Relaxed structures from a DFT study of these cases:
- a 2-atom Mo cluster on bare monoclinic HfO2(-111)
- a single Mo adatom on bare monoclinic HfO2(-111)
- a 3-atom Mo cluster on bare monoclinic HfO2(-111)
- a 4-atom Mo cluster on bare monoclinic HfO2(-111)
- a 5-atom Mo cluster on bare monoclinic HfO2(-111)
- a 6-atom Mo cluster on bare monoclinic HfO2(-111)

They can include metastable forms and reference structures, such as a clean host or a free molecule. Learned potentials proposed many of the starting structures, and made any amorphous part.

A slab (Hf36Mo3O72), relaxed in r2SCAN+rVV10 with the first 36 atoms held:
111
Lattice="11.8704 0 0 -4.9449 11.0328 0 0 0 27.3" pbc="T T F"
O 7.924 3.174 2
O 2.319 6.852 2
O -3.286 10.529 2
O 10.59 0.416 2.448
O 4.985 4.093 2.448
O -0.62 7.771 2.448
O 4.385 0.5 2.553
O -1.22 4.177 2.553
O 5.045 7.855 2.553
O 8.164 0.628 2.949
Hf 9.442 2.306 2.904
O 2.559 4.306 2.949
Hf 3.837 5.984 2.904
O -3.046 7.983 2.949
Hf -1.768 9.662 2.904
O 1.771 1.988 3.136
O 8.036 5.665 3.136
O 2.431 9.343 3.136
Hf 3.79 2.556 3.16
Hf -1.815 6.234 3.16
Hf 4.451 9.911 3.16
Hf 6.25 0.095 3.445
Hf 0.579 0.316 3.425
Hf 0.645 3.772 3.445
Hf 6.844 3.994 3.425
Hf 6.91 7.45 3.445
Hf 1.239 7.671 3.425
O 5.826 2.098 3.943
O 0.221 5.776 3.943
O 6.486 9.454 3.943
O -0.571 2.208 4.154
O 5.695 5.886 4.154
O 0.09 9.564 4.154
O 8.513 3.06 4.492
O 2.908 6.738 4.492
O -2.697 10.416 4.492
O 3.733 2.904 5.136
O -1.868 6.588 5.119
O 4.403 10.25 5.128
O 6.638 0.183 5.495
O 1.036 3.84 5.498
O 7.294 7.542 5.498
O 0.237 0.272 5.736
O 6.493 3.946 5.736
O 0.877 7.621 5.731
Hf 5.479 2.035 6.027
Hf -0.105 5.698 6.037
Hf 6.147 9.379 6.031
O 4.212 0.429 6.172
O -1.391 4.103 6.166
O 4.88 7.784 6.219
Hf -0.279 2.248 6.272
Hf 5.978 5.926 6.301
Hf 0.366 9.595 6.256
Hf 8.542 3.55 6.492
Hf 2.929 7.174 6.502
Hf -2.665 10.903 6.504
O 9.648 1.678 6.579
O 4.047 5.339 6.567
O -1.56 9.029 6.602
Hf 8.378 0.099 6.718
Hf -2.841 7.432 6.723
Hf 2.758 3.777 6.774
O 8.021 5.525 7.042
O 2.426 9.183 7.015
O 1.772 1.843 7.076
O 1.627 5.599 7.245
O 7.221 1.929 7.272
O -3.99 9.289 7.282
O -1.161 6.498 7.613
O 5.184 10.256 7.637
O 4.519 2.867 7.653
O -0.241 2.763 8.275
O 5.976 6.34 8.332
O 0.431 10.152 8.268
O 8.841 3.567 8.608
O 3.288 7.239 8.644
O -2.346 10.911 8.629
O 8.046 0.009 8.798
O -3.185 7.38 8.828
O 2.463 3.735 8.879
Hf 2.08 9.104 9.183
Hf 1.434 1.824 9.347
Hf 7.63 2 9.32
Hf 7.674 5.451 9.333
O 0.792 7.518 9.257
Hf -3.592 9.376 9.325
Hf 1.993 5.761 9.468
O 0.235 0.148 9.596
Hf 4.507 3.161 9.625
Hf -1.164 6.913 9.568
Hf 5.146 10.646 9.593
O 6.511 3.761 9.657
O 0.08 5.201 9.824
O 5.743 1.424 9.899
Hf -1.177 3.513 9.858
O 6.336 8.876 9.857
Hf -0.498 10.784 9.89
Hf 5.123 7.199 9.982
O 9.5 1.61 10.207
O -1.721 8.961 10.23
O 3.294 1.641 10.332
O -2.335 5.359 10.307
O 3.883 9.151 10.344
O 3.985 5.099 10.399
O 0.348 2.642 10.768
O 6.685 6.31 10.789
O 1.058 9.817 10.782
Mo 2.847 8.288 12.009
Mo 3.237 6.041 12.113
Mo 4.27 7.689 13.502

A slab (Hf36Mo3O72), relaxed in PBEsol with the first 36 atoms held:
111
Lattice="11.8704 0 0 -4.9449 11.0328 0 0 0 27.3" pbc="T T F"
O 7.924 3.174 2
O 2.319 6.852 2
O -3.286 10.529 2
O 10.59 0.416 2.448
O 4.985 4.093 2.448
O -0.62 7.771 2.448
O 4.385 0.5 2.553
O -1.22 4.177 2.553
O 5.045 7.855 2.553
O 8.164 0.628 2.949
Hf 9.442 2.306 2.904
O 2.559 4.306 2.949
Hf 3.837 5.984 2.904
O -3.046 7.983 2.949
Hf -1.768 9.662 2.904
O 1.771 1.988 3.136
O 8.036 5.665 3.136
O 2.431 9.343 3.136
Hf 3.79 2.556 3.16
Hf -1.815 6.234 3.16
Hf 4.451 9.911 3.16
Hf 6.25 0.095 3.445
Hf 0.579 0.316 3.425
Hf 0.645 3.772 3.445
Hf 6.844 3.994 3.425
Hf 6.91 7.45 3.445
Hf 1.239 7.671 3.425
O 5.826 2.098 3.943
O 0.221 5.776 3.943
O 6.486 9.454 3.943
O -0.571 2.208 4.154
O 5.695 5.886 4.154
O 0.09 9.564 4.154
O 8.513 3.06 4.492
O 2.908 6.738 4.492
O -2.697 10.416 4.492
O 3.727 2.893 5.124
O -1.863 6.566 5.13
O 4.39 10.254 5.135
O 6.632 0.158 5.506
O 1.036 3.864 5.497
O 7.295 7.534 5.49
O 0.228 0.261 5.731
O 6.488 3.952 5.722
O 0.898 7.623 5.73
Hf -0.115 5.687 6.027
Hf 6.133 9.38 6.022
Hf 5.487 2.026 6.055
O 4.218 0.413 6.231
O -1.394 4.11 6.187
O 4.869 7.783 6.183
Hf -0.278 2.253 6.269
Hf 5.972 5.923 6.267
Hf 0.378 9.597 6.287
Hf 8.523 3.508 6.485
Hf 2.929 7.22 6.491
O -1.581 9.022 6.541
Hf -2.681 10.886 6.489
O 9.663 1.673 6.58
O 4.039 5.368 6.597
Hf -2.828 7.445 6.718
Hf 8.367 0.109 6.765
Hf 2.791 3.746 6.76
O 8.023 5.513 7.025
O 1.749 1.833 7.051
O 2.416 9.199 7.085
O 7.244 1.933 7.235
O 1.622 5.613 7.286
O -4.006 9.249 7.276
O 4.471 2.869 7.611
O -1.071 6.58 7.642
O 5.178 10.22 7.645
O -0.248 2.776 8.271
O 6.043 6.452 8.292
O 0.34 9.915 8.336
O 8.861 3.645 8.615
O 3.235 7.278 8.628
O -2.416 10.867 8.588
O -3.165 7.336 8.82
O 3.095 11.028 8.849
O 2.419 3.69 8.867
Hf 7.783 5.435 9.213
Hf 1.36 1.765 9.315
Hf 2.002 5.708 9.33
Hf 2.101 9.152 9.331
Hf -3.63 9.32 9.325
Hf 7.696 2.047 9.443
O 6.378 3.822 9.412
O 5.622 1.369 9.534
O 0.218 0.065 9.619
Hf -1.107 6.91 9.61
Hf 5.13 10.556 9.608
Hf 4.381 3.195 9.682
O 0.099 5.176 9.838
O 0.911 7.506 9.756
Hf -0.667 10.783 9.847
Hf -1.181 3.475 9.883
Hf 5.064 7.093 9.873
O 6.387 8.745 9.943
O 9.669 1.546 10.074
O 3.836 5.34 10.226
O -1.762 8.945 10.249
O 3.193 1.587 10.253
O -2.313 5.414 10.338
O 3.937 9.009 10.337
O 0.343 2.605 10.768
O 6.564 5.979 10.824
O 1.072 10.162 10.855
Mo 6.273 1.143 11.472
Mo 6.74 3.91 11.512
Mo 5.189 2.818 12.516

A slab (Hf36Mo3O72), relaxed in rev-vdW-DF2 with the first 36 atoms held:
111
Lattice="11.8704 0 0 -4.9449 11.0328 0 0 0 27.3" pbc="T T F"
O 7.924 3.174 2
O 2.319 6.852 2
O -3.286 10.529 2
O 10.59 0.416 2.448
O 4.985 4.093 2.448
O -0.62 7.771 2.448
O 4.385 0.5 2.553
O -1.22 4.177 2.553
O 5.045 7.855 2.553
O 8.164 0.628 2.949
Hf 9.442 2.306 2.904
O 2.559 4.306 2.949
Hf 3.837 5.984 2.904
O -3.046 7.983 2.949
Hf -1.768 9.662 2.904
O 1.771 1.988 3.136
O 8.036 5.665 3.136
O 2.431 9.343 3.136
Hf 3.79 2.556 3.16
Hf -1.815 6.234 3.16
Hf 4.451 9.911 3.16
Hf 6.25 0.095 3.445
Hf 0.579 0.316 3.425
Hf 0.645 3.772 3.445
Hf 6.844 3.994 3.425
Hf 6.91 7.45 3.445
Hf 1.239 7.671 3.425
O 5.826 2.098 3.943
O 0.221 5.776 3.943
O 6.486 9.454 3.943
O -0.571 2.208 4.154
O 5.695 5.886 4.154
O 0.09 9.564 4.154
O 8.513 3.06 4.492
O 2.908 6.738 4.492
O -2.697 10.416 4.492
O 3.724 2.895 5.139
O -1.868 6.566 5.144
O 4.387 10.258 5.15
O 6.637 0.159 5.52
O 1.04 3.866 5.512
O 7.3 7.536 5.504
O 6.485 3.95 5.743
O 0.224 0.26 5.753
O 0.893 7.621 5.75
Hf -0.114 5.691 6.048
Hf 6.133 9.384 6.043
Hf 5.487 2.028 6.077
O 4.217 0.413 6.25
O -1.396 4.109 6.21
O 4.867 7.783 6.2
Hf -0.278 2.254 6.295
Hf 5.973 5.924 6.29
Hf 0.378 9.597 6.311
Hf 8.521 3.502 6.508
Hf 2.927 7.215 6.513
Hf -2.683 10.881 6.511
O 9.661 1.667 6.606
O 4.039 5.362 6.619
O -1.582 9.017 6.559
Hf -2.829 7.437 6.747
Hf 8.363 0.099 6.795
Hf 2.79 3.737 6.788
O 1.75 1.83 7.081
O 8.023 5.509 7.057
O 2.418 9.195 7.111
O 7.236 1.927 7.278
O 1.615 5.607 7.325
O -4.012 9.245 7.315
O 4.476 2.859 7.655
O -1.067 6.572 7.687
O 5.18 10.21 7.69
O -0.257 2.764 8.316
O 6.035 6.447 8.334
O 0.336 9.906 8.376
O -2.405 10.864 8.623
O 8.861 3.639 8.657
O 3.237 7.274 8.664
O 2.42 3.683 8.912
O -3.165 7.332 8.863
O 3.091 11.022 8.896
Hf 7.776 5.433 9.261
Hf 1.362 1.765 9.37
Hf 1.998 5.702 9.382
Hf 2.098 9.146 9.386
Hf -3.631 9.317 9.377
Hf 7.685 2.041 9.503
O 6.378 3.822 9.472
O 5.621 1.364 9.607
O 0.218 0.065 9.67
Hf 4.383 3.192 9.74
Hf -1.113 6.904 9.67
Hf 5.127 10.55 9.667
O 0.908 7.501 9.82
Hf -1.189 3.467 9.946
O 0.094 5.165 9.889
Hf 5.061 7.09 9.935
Hf -0.668 10.775 9.908
O 6.388 8.739 10.003
O 9.663 1.538 10.149
O 3.19 1.581 10.331
O 3.83 5.333 10.299
O -1.77 8.941 10.327
O -2.325 5.407 10.413
O 3.93 8.999 10.415
O 0.348 2.601 10.837
O 6.571 5.99 10.889
O 1.072 10.141 10.92
Mo 6.281 1.131 11.57
Mo 6.75 3.909 11.612
Mo 5.192 2.816 12.623

A slab (Hf36Mo3O72), relaxed in PBEsol with the first 36 atoms held:
111
Lattice="11.8704 0 0 -4.9449 11.0328 0 0 0 27.3" pbc="T T F"
O 7.924 3.174 2
O 2.319 6.852 2
O -3.286 10.529 2
O 10.59 0.416 2.448
O 4.985 4.093 2.448
O -0.62 7.771 2.448
O 4.385 0.5 2.553
O -1.22 4.177 2.553
O 5.045 7.855 2.553
O 8.164 0.628 2.949
Hf 9.442 2.306 2.904
O 2.559 4.306 2.949
Hf 3.837 5.984 2.904
O -3.046 7.983 2.949
Hf -1.768 9.662 2.904
O 1.771 1.988 3.136
O 8.036 5.665 3.136
O 2.431 9.343 3.136
Hf 3.79 2.556 3.16
Hf -1.815 6.234 3.16
Hf 4.451 9.911 3.16
Hf 6.25 0.095 3.445
Hf 0.579 0.316 3.425
Hf 0.645 3.772 3.445
Hf 6.844 3.994 3.425
Hf 6.91 7.45 3.445
Hf 1.239 7.671 3.425
O 5.826 2.098 3.943
O 0.221 5.776 3.943
O 6.486 9.454 3.943
O -0.571 2.208 4.154
O 5.695 5.886 4.154
O 0.09 9.564 4.154
O 8.513 3.06 4.492
O 2.908 6.738 4.492
O -2.697 10.416 4.492
O 3.73 2.898 5.136
O -1.87 6.583 5.119
O 4.4 10.245 5.128
O 6.634 0.184 5.494
O 1.033 3.84 5.496
O 7.291 7.542 5.497
O 0.238 0.269 5.731
O 6.494 3.944 5.732
O 0.877 7.618 5.727
Hf 5.474 2.03 6.021
Hf -0.108 5.691 6.031
Hf 6.142 9.371 6.025
O 4.208 0.426 6.176
O -1.395 4.1 6.167
O 4.877 7.78 6.22
Hf -0.278 2.248 6.268
Hf 5.978 5.927 6.3
Hf 0.367 9.594 6.253
Hf 8.536 3.547 6.491
Hf 2.921 7.168 6.503
Hf -2.671 10.899 6.503
O 9.648 1.677 6.577
O 4.046 5.338 6.564
O -1.561 9.028 6.598
Hf 8.378 0.1 6.72
Hf -2.841 7.433 6.725
Hf 2.757 3.78 6.778
O 8.016 5.524 7.044
O 2.419 9.18 7.014
O 1.766 1.841 7.077
O 1.625 5.595 7.241
O 7.221 1.924 7.27
O -3.991 9.284 7.28
O 4.518 2.868 7.648
O -1.16 6.501 7.609
O 5.182 10.256 7.63
O -0.241 2.77 8.27
O 5.968 6.335 8.333
O 0.425 10.14 8.269
O 8.832 3.564 8.607
O 3.281 7.235 8.642
O -2.353 10.909 8.629
O 8.041 0.002 8.797
O -3.191 7.375 8.826
O 2.464 3.735 8.88
Hf 2.076 9.093 9.18
Hf 1.431 1.818 9.34
Hf 7.63 1.996 9.315
Hf 7.665 5.442 9.33
O 0.788 7.507 9.268
Hf -3.592 9.374 9.32
Hf 1.986 5.761 9.476
O 0.23 0.143 9.591
Hf 4.505 3.146 9.622
Hf -1.173 6.906 9.563
Hf 5.144 10.644 9.584
O 6.507 3.75 9.665
O 0.075 5.198 9.838
O 5.74 1.415 9.9
Hf -1.179 3.507 9.852
O 6.335 8.877 9.867
Hf -0.499 10.774 9.886
Hf 5.123 7.202 9.983
O 9.498 1.604 10.195
O -1.726 8.955 10.222
O 3.292 1.631 10.323
O -2.34 5.352 10.295
O 3.887 9.152 10.344
O 3.98 5.074 10.424
O 0.339 2.628 10.761
O 6.678 6.302 10.787
O 1.052 9.807 10.782
Mo 2.822 8.277 11.969
Mo 3.252 6.05 12.091
Mo 4.198 7.699 13.493

A slab (Hf36Mo3O72), relaxed in rev-vdW-DF2 with the first 36 atoms held:
111
Lattice="11.8704 0 0 -4.9449 11.0328 0 0 0 27.3" pbc="T T F"
O 7.924 3.174 2
O 2.319 6.852 2
O -3.286 10.529 2
O 10.59 0.416 2.448
O 4.985 4.093 2.448
O -0.62 7.771 2.448
O 4.385 0.5 2.553
O -1.22 4.177 2.553
O 5.045 7.855 2.553
O 8.164 0.628 2.949
Hf 9.442 2.306 2.904
O 2.559 4.306 2.949
Hf 3.837 5.984 2.904
O -3.046 7.983 2.949
Hf -1.768 9.662 2.904
O 1.771 1.988 3.136
O 8.036 5.665 3.136
O 2.431 9.343 3.136
Hf 3.79 2.556 3.16
Hf -1.815 6.234 3.16
Hf 4.451 9.911 3.16
Hf 6.25 0.095 3.445
Hf 0.579 0.316 3.425
Hf 0.645 3.772 3.445
Hf 6.844 3.994 3.425
Hf 6.91 7.45 3.445
Hf 1.239 7.671 3.425
O 5.826 2.098 3.943
O 0.221 5.776 3.943
O 6.486 9.454 3.943
O -0.571 2.208 4.154
O 5.695 5.886 4.154
O 0.09 9.564 4.154
O 8.513 3.06 4.492
O 2.908 6.738 4.492
O -2.697 10.416 4.492
O -1.872 6.587 5.133
O 4.396 10.246 5.143
O 3.727 2.902 5.152
O 6.64 0.186 5.507
O 1.038 3.841 5.511
O 7.296 7.543 5.511
O 0.874 7.617 5.748
O 0.234 0.267 5.752
O 6.49 3.943 5.752
Hf 5.475 2.033 6.042
Hf 6.143 9.376 6.046
Hf -0.108 5.695 6.053
O 4.206 0.426 6.194
O -1.396 4.099 6.186
O 4.875 7.78 6.243
Hf -0.278 2.249 6.294
Hf 5.979 5.928 6.325
Hf 0.368 9.597 6.278
Hf 8.533 3.542 6.513
Hf 2.92 7.166 6.524
Hf -2.674 10.895 6.525
O 9.646 1.673 6.598
O 4.045 5.333 6.586
O -1.561 9.024 6.622
Hf 8.376 0.091 6.749
Hf 2.755 3.771 6.807
Hf -2.842 7.424 6.754
O 2.419 9.179 7.048
O 1.766 1.839 7.106
O 8.016 5.521 7.071
O 7.213 1.92 7.309
O 1.618 5.591 7.283
O -3.999 9.279 7.32
O 4.52 2.857 7.69
O -1.161 6.485 7.652
O 5.187 10.248 7.673
O -0.252 2.754 8.318
O 0.42 10.142 8.311
O 5.964 6.329 8.375
O 8.837 3.562 8.643
O 3.282 7.233 8.683
O -2.351 10.907 8.666
O 3.098 11.031 8.843
O 2.462 3.729 8.926
O -3.192 7.368 8.871
Hf 2.075 9.094 9.234
O 0.782 7.509 9.311
Hf 1.429 1.817 9.398
Hf 7.627 1.992 9.369
Hf 7.664 5.442 9.385
Hf -3.598 9.369 9.374
Hf 1.987 5.755 9.526
Hf -1.176 6.901 9.621
Hf 5.14 10.637 9.642
O 0.229 0.14 9.653
Hf 4.501 3.145 9.676
O 6.505 3.751 9.72
Hf -1.187 3.5 9.917
O 0.074 5.19 9.887
O 6.33 8.865 9.924
Hf -0.508 10.77 9.948
O 5.74 1.408 9.959
Hf 5.109 7.186 10.042
O 9.489 1.603 10.275
O -1.736 8.953 10.3
O 3.285 1.626 10.4
O -2.347 5.344 10.376
O 3.881 9.145 10.414
O 3.976 5.082 10.474
O 0.346 2.63 10.833
O 1.05 9.8 10.846
O 6.678 6.296 10.854
Mo 2.819 8.27 12.072
Mo 3.233 6.026 12.185
Mo 4.226 7.68 13.582

A slab (Hf36Mo4O72), relaxed in r2SCAN+rVV10 with the first 36 atoms held:
112
Lattice="11.8704 0 0 -4.9449 11.0328 0 0 0 27.3" pbc="T T F"
O 7.924 3.174 2
O 2.319 6.852 2
O -3.286 10.529 2
O 10.59 0.416 2.448
O 4.985 4.093 2.448
O -0.62 7.771 2.448
O 4.385 0.5 2.553
O -1.22 4.177 2.553
O 5.045 7.855 2.553
O 8.164 0.628 2.949
Hf 9.442 2.306 2.904
O 2.559 4.306 2.949
Hf 3.837 5.984 2.904
O -3.046 7.983 2.949
Hf -1.768 9.662 2.904
O 1.771 1.988 3.136
O 8.036 5.665 3.136
O 2.431 9.343 3.136
Hf 3.79 2.556 3.16
Hf -1.815 6.234 3.16
Hf 4.451 9.911 3.16
Hf 6.25 0.095 3.445
Hf 0.579 0.316 3.425
Hf 0.645 3.772 3.445
Hf 6.844 3.994 3.425
Hf 6.91 7.45 3.445
Hf 1.239 7.671 3.425
O 5.826 2.098 3.943
O 0.221 5.776 3.943
O 6.486 9.454 3.943
O -0.571 2.208 4.154
O 5.695 5.886 4.154
O 0.09 9.564 4.154
O 8.513 3.06 4.492
O 2.908 6.738 4.492
O -2.697 10.416 4.492
O 3.747 2.894 5.136
O -1.897 6.557 5.108
O 4.388 10.225 5.139
O 6.645 0.178 5.509
O 1.021 3.81 5.497
O 7.284 7.541 5.489
O 0.235 0.266 5.733
O 6.499 3.936 5.737
O 0.891 7.642 5.714
Hf 5.49 2.031 6.044
Hf -0.122 5.7 6.046
Hf 6.143 9.377 6.031
O 4.224 0.436 6.194
Hf -0.289 2.232 6.296
O -1.381 4.094 6.265
Hf 5.992 5.916 6.286
O 4.894 7.781 6.268
Hf 0.373 9.591 6.274
O 9.615 1.673 6.537
Hf 8.538 3.54 6.507
Hf 2.931 7.182 6.491
Hf -2.66 10.895 6.473
O 4.069 5.337 6.559
O -1.575 9.061 6.561
Hf 8.378 0.085 6.744
Hf 2.775 3.777 6.736
Hf -2.838 7.436 6.718
O 8.014 5.519 7.049
O 1.79 1.84 7.054
O 1.658 5.601 7.142
O 2.439 9.167 7.068
O 7.227 1.927 7.311
O -3.987 9.282 7.277
O -1.121 6.674 7.525
O 5.203 10.286 7.645
O 4.54 2.877 7.677
O -0.316 2.434 8.342
O 5.96 6.295 8.344
O 0.438 10.103 8.299
O -2.378 10.934 8.61
O 8.826 3.601 8.675
O 3.196 7.194 8.662
O 2.447 3.678 8.826
O -3.224 7.319 8.844
O 3.084 11.01 8.841
O -0.11 5.028 9.14
Hf 1.463 1.719 9.254
Hf 2.167 9.08 9.274
Hf -3.624 9.354 9.32
Hf 7.616 1.985 9.363
Hf 7.63 5.448 9.4
Hf 1.87 5.645 9.376
O 0.758 7.493 9.419
Hf -1.223 6.905 9.561
Hf 5.155 10.597 9.614
Hf 4.463 3.196 9.655
O 6.479 3.751 9.706
O 0.274 0.09 9.783
O 6.341 8.797 9.776
O 5.734 1.396 9.929
Hf -1.2 3.51 9.875
Hf 5.039 7.132 9.911
Hf -0.528 10.775 9.868
O 9.473 1.571 10.24
O -1.77 8.988 10.181
O 3.291 1.635 10.317
O 3.964 9.068 10.309
O 3.888 5.22 10.405
O -2.351 5.361 10.517
O 0.476 2.671 10.787
O 6.579 6.289 10.824
O 0.933 9.68 10.843
Mo 0.841 7.539 11.572
Mo 2.19 5.601 11.987
Mo -0.642 5.724 12.087
Mo 0.657 3.935 12.377

A slab (Hf36Mo4O72), relaxed in r2SCAN+rVV10 with the first 36 atoms held:
112
Lattice="11.8704 0 0 -4.9449 11.0328 0 0 0 27.3" pbc="T T F"
O 7.924 3.174 2
O 2.319 6.852 2
O -3.286 10.529 2
O 10.59 0.416 2.448
O 4.985 4.093 2.448
O -0.62 7.771 2.448
O 4.385 0.5 2.553
O -1.22 4.177 2.553
O 5.045 7.855 2.553
O 8.164 0.628 2.949
Hf 9.442 2.306 2.904
O 2.559 4.306 2.949
Hf 3.837 5.984 2.904
O -3.046 7.983 2.949
Hf -1.768 9.662 2.904
O 1.771 1.988 3.136
O 8.036 5.665 3.136
O 2.431 9.343 3.136
Hf 3.79 2.556 3.16
Hf -1.815 6.234 3.16
Hf 4.451 9.911 3.16
Hf 6.25 0.095 3.445
Hf 0.579 0.316 3.425
Hf 0.645 3.772 3.445
Hf 6.844 3.994 3.425
Hf 6.91 7.45 3.445
Hf 1.239 7.671 3.425
O 5.826 2.098 3.943
O 0.221 5.776 3.943
O 6.486 9.454 3.943
O -0.571 2.208 4.154
O 5.695 5.886 4.154
O 0.09 9.564 4.154
O 8.513 3.06 4.492
O 2.908 6.738 4.492
O -2.697 10.416 4.492
O 3.733 2.911 5.135
O -1.869 6.591 5.124
O 4.403 10.247 5.133
O 6.639 0.181 5.492
O 1.034 3.849 5.502
O 7.305 7.538 5.503
O 0.234 0.266 5.739
O 6.495 3.942 5.739
O 0.882 7.63 5.728
Hf 5.477 2.03 6.02
Hf 6.153 9.369 6.037
Hf -0.113 5.707 6.053
O 4.205 0.434 6.174
O -1.391 4.097 6.173
O 4.885 7.784 6.203
Hf -0.281 2.247 6.268
Hf 5.982 5.926 6.292
Hf 0.367 9.598 6.269
Hf 8.544 3.54 6.487
Hf 2.925 7.197 6.496
Hf -2.675 10.905 6.492
O 9.646 1.667 6.575
O 4.041 5.354 6.579
O -1.563 9.037 6.612
Hf 8.38 0.082 6.723
Hf 2.75 3.794 6.772
Hf -2.816 7.417 6.753
O 8.029 5.516 7.048
O 2.424 9.196 7.031
O 1.763 1.855 7.068
O 7.216 1.905 7.277
O 1.617 5.627 7.26
O -3.987 9.278 7.294
O 4.513 2.874 7.636
O -1.148 6.485 7.633
O 5.181 10.236 7.656
O -0.266 2.717 8.285
O 5.989 6.328 8.315
O 0.454 10.176 8.261
O 8.825 3.537 8.592
O 3.306 7.348 8.615
O -2.384 10.94 8.61
O 3.117 11.02 8.836
O 2.451 3.739 8.876
O -3.187 7.366 8.879
Hf 2.133 9.147 9.242
Hf 7.615 1.993 9.316
Hf 7.658 5.428 9.327
O 0.719 7.615 9.309
Hf -3.6 9.377 9.335
Hf 1.413 1.843 9.352
Hf 2.079 5.806 9.461
O 0.232 0.147 9.646
Hf 4.493 3.183 9.591
Hf 5.16 10.622 9.623
O 6.511 3.752 9.671
Hf -1.23 6.831 9.676
O 5.715 1.444 9.846
Hf -0.576 10.866 9.805
Hf -1.224 3.453 9.86
O 0.086 5.13 9.853
O 6.345 8.862 9.851
Hf 5.132 7.166 9.966
O 9.485 1.602 10.229
O 4.086 5.177 10.209
O 3.274 1.671 10.318
O 9.496 5.253 10.34
O -1.741 9.035 10.267
O 3.929 9.174 10.547
O 0.325 2.639 10.799
O 6.687 6.297 10.792
O 0.938 9.954 10.799
Mo 0.627 7.938 11.461
Mo 1.049 5.701 11.887
Mo 2.917 7.825 11.901
Mo 3.423 5.688 12.164

A slab (Hf36Mo4O72), relaxed in r2SCAN+rVV10 with the first 36 atoms held:
112
Lattice="11.8704 0 0 -4.9449 11.0328 0 0 0 27.3" pbc="T T F"
O 7.924 3.174 2
O 2.319 6.852 2
O -3.286 10.529 2
O 10.59 0.416 2.448
O 4.985 4.093 2.448
O -0.62 7.771 2.448
O 4.385 0.5 2.553
O -1.22 4.177 2.553
O 5.045 7.855 2.553
O 8.164 0.628 2.949
Hf 9.442 2.306 2.904
O 2.559 4.306 2.949
Hf 3.837 5.984 2.904
O -3.046 7.983 2.949
Hf -1.768 9.662 2.904
O 1.771 1.988 3.136
O 8.036 5.665 3.136
O 2.431 9.343 3.136
Hf 3.79 2.556 3.16
Hf -1.815 6.234 3.16
Hf 4.451 9.911 3.16
Hf 6.25 0.095 3.445
Hf 0.579 0.316 3.425
Hf 0.645 3.772 3.445
Hf 6.844 3.994 3.425
Hf 6.91 7.45 3.445
Hf 1.239 7.671 3.425
O 5.826 2.098 3.943
O 0.221 5.776 3.943
O 6.486 9.454 3.943
O -0.571 2.208 4.154
O 5.695 5.886 4.154
O 0.09 9.564 4.154
O 8.513 3.06 4.492
O 2.908 6.738 4.492
O -2.697 10.416 4.492
O 3.734 2.9 5.133
O -1.881 6.578 5.134
O 4.405 10.242 5.128
O 6.638 0.178 5.492
O 1.025 3.826 5.501
O 7.307 7.54 5.505
O 0.24 0.267 5.734
O 6.493 3.949 5.734
O 0.882 7.634 5.725
Hf 5.479 2.027 6.03
Hf 6.162 9.369 6.032
Hf -0.134 5.714 6.064
O 4.212 0.432 6.181
O -1.389 4.099 6.226
O 4.88 7.79 6.198
Hf -0.283 2.238 6.272
Hf 5.985 5.935 6.289
Hf 0.366 9.597 6.268
O 9.629 1.674 6.534
Hf 8.528 3.545 6.488
Hf 2.929 7.194 6.478
Hf -2.667 10.898 6.5
O 4.053 5.345 6.578
O -1.563 9.042 6.597
Hf 8.384 0.096 6.709
Hf 2.765 3.771 6.744
Hf -2.805 7.418 6.787
O 2.431 9.189 7.027
O 1.762 1.843 7.088
O 8.007 5.522 7.074
O 1.632 5.605 7.202
O 7.204 1.91 7.27
O -3.981 9.282 7.3
O 5.203 10.272 7.636
O 4.524 2.864 7.656
O -1.12 6.548 7.658
O -0.306 2.595 8.311
O 5.969 6.412 8.312
O 0.437 10.133 8.286
O 8.8 3.509 8.576
O 3.264 7.269 8.612
O -2.362 10.942 8.627
O 8.043 0.008 8.802
O 2.46 3.699 8.841
O -3.176 7.37 8.905
Hf 2.163 9.127 9.214
Hf 7.583 1.978 9.322
Hf -3.59 9.385 9.346
Hf 1.432 1.805 9.353
Hf 7.607 5.471 9.354
Hf 2.035 5.718 9.361
O 0.799 7.511 9.443
Hf 4.477 3.177 9.632
O 6.483 3.76 9.647
O 0.035 5.074 9.635
Hf 5.16 10.623 9.598
O 0.259 0.161 9.734
Hf -1.316 3.439 9.807
Hf -1.201 6.868 9.778
O 6.366 8.869 9.838
O 5.714 1.416 9.917
Hf 5.068 7.223 9.929
Hf -0.523 10.768 9.885
O 9.457 1.608 10.236
O 3.268 1.652 10.339
O 4.031 5.196 10.308
O 9.457 5.25 10.27
O -1.753 9.019 10.257
O 3.958 9.127 10.28
O 0.352 2.767 10.835
O 6.602 6.329 10.8
O 1.012 9.75 10.803
Mo 1.246 7.618 11.632
Mo 0.734 4.789 11.699
Mo 2.78 5.737 11.981
Mo -0.222 6.567 12.867
